Relaxed point defects in Sc2C (P-3m1)

Each is one defect in a periodic cell, named by the atoms that it adds and removes. Nearby atoms may have rearranged, and its site needn't be the most stable one. Unless it was free, the lattice is the bulk crystal's, which may come from another functional.

Y in place of one Sc atom (C18Sc35Y, net moment 0.1 μB), relaxed in r2SCAN:
54
Lattice="5.0069 -8.6723 0 -10.0139 0 0 -15.0208 8.6723 -11.2229" pbc="T T T"
Sc -16.656 1.935 -10.013
Sc -13.369 1.935 -10.013
Sc -21.704 4.843 -10.013
Sc -18.335 4.843 -10.013
Sc -15.013 4.822 -10.02
Sc -23.348 7.69 -10.013
Sc -20.02 7.713 -10.006
Sc -16.691 7.69 -10.013
Y -10.005 1.932 -9.816
Sc -13.353 -1.925 -6.834
Sc -10.013 -1.917 -6.837
Sc -6.673 -1.926 -6.834
Sc -15.02 0.962 -6.834
Sc -11.685 0.962 -6.802
Sc -8.34 0.962 -6.801
Sc -16.697 3.85 -6.837
Sc -13.343 3.85 -6.837
Sc -10.013 3.859 -6.801
C -11.683 -2.89 -5.621
C -8.343 -2.89 -5.621
C -5.006 -2.887 -5.607
C -13.354 -0.001 -5.607
C -10.013 -0.006 -5.583
C -6.672 -0.001 -5.607
C -15.02 2.89 -5.621
C -11.687 2.894 -5.583
C -8.339 2.894 -5.583
Sc -10.013 -3.854 -4.395
Sc -6.68 -3.847 -4.375
Sc -3.332 -3.847 -4.375
Sc -11.685 -0.971 -4.375
Sc -8.341 -0.971 -4.375
Sc -5.006 -0.963 -4.375
Sc -13.359 1.929 -4.375
Sc -10.013 1.928 -4.361
Sc -6.667 1.929 -4.375
Sc -3.333 -7.702 -1.22
Sc 0.008 -7.709 -1.242
Sc 3.35 -7.702 -1.219
Sc -8.339 -4.812 -1.248
Sc -4.999 -4.817 -1.22
Sc -1.657 -4.811 -1.249
Sc -10.005 -1.925 -1.249
Sc -6.664 -1.92 -1.242
Sc -3.334 -1.92 -1.242
C -6.705 -5.756 -0.02
C -3.292 -5.755 -0.022
C 0.009 -5.772 -0.017
C -8.341 -2.888 -0.017
C -4.998 -2.885 -0.009
C -1.656 -2.888 -0.017
C -10.006 -0.038 -0.02
C -6.667 0.004 -0.009
C -3.33 0.004 -0.009
